Relaxed structures from a DFT study of a free-standing 0.49 nm diameter [110] nanowire of RuAl (Pm-3m); 6 atoms per repeat

They can include metastable forms, forms that only their symmetry keeps from distorting, and reference structures, such as a clean host or a free molecule. Many lattices were held, and may come from another functional.

A wire (3 Al and 3 Ru atoms), relaxed in PBEsol:
6
Lattice="4.2186 0 0 0 15.7 0 0 -7.85 13.5966" pbc="T F F"
Al 2.109 3.052 4.987
Ru 0 3.338 6.078
Ru 2.109 5.254 6.102
Al 0 5.382 7.401
Al 2.109 3.801 7.968
Ru 0 2.724 8.254

A wire (3 Al and 3 Ru atoms), relaxed in r2SCAN:
6
Lattice="4.2186 0 0 0 15.7 0 0 -7.85 13.5966" pbc="T F F"
Al 2.109 3.069 4.986
Ru 0 3.312 6.074
Ru 2.109 5.268 6.103
Al 0 5.357 7.393
Al 2.109 3.809 7.971
Ru 0 2.734 8.263

A wire (3 Al and 3 Ru atoms, net moment 0.4 μB), relaxed in r2SCAN:
6
Lattice="4.2186 0 0 0 15.7 0 0 -7.85 13.5966" pbc="T F F"
Al 2.109 3.088 4.936
Ru 0 3.29 6.071
Ru 2.109 5.256 6.109
Al 0 5.35 7.391
Al 2.109 3.819 7.992
Ru 0 2.747 8.289
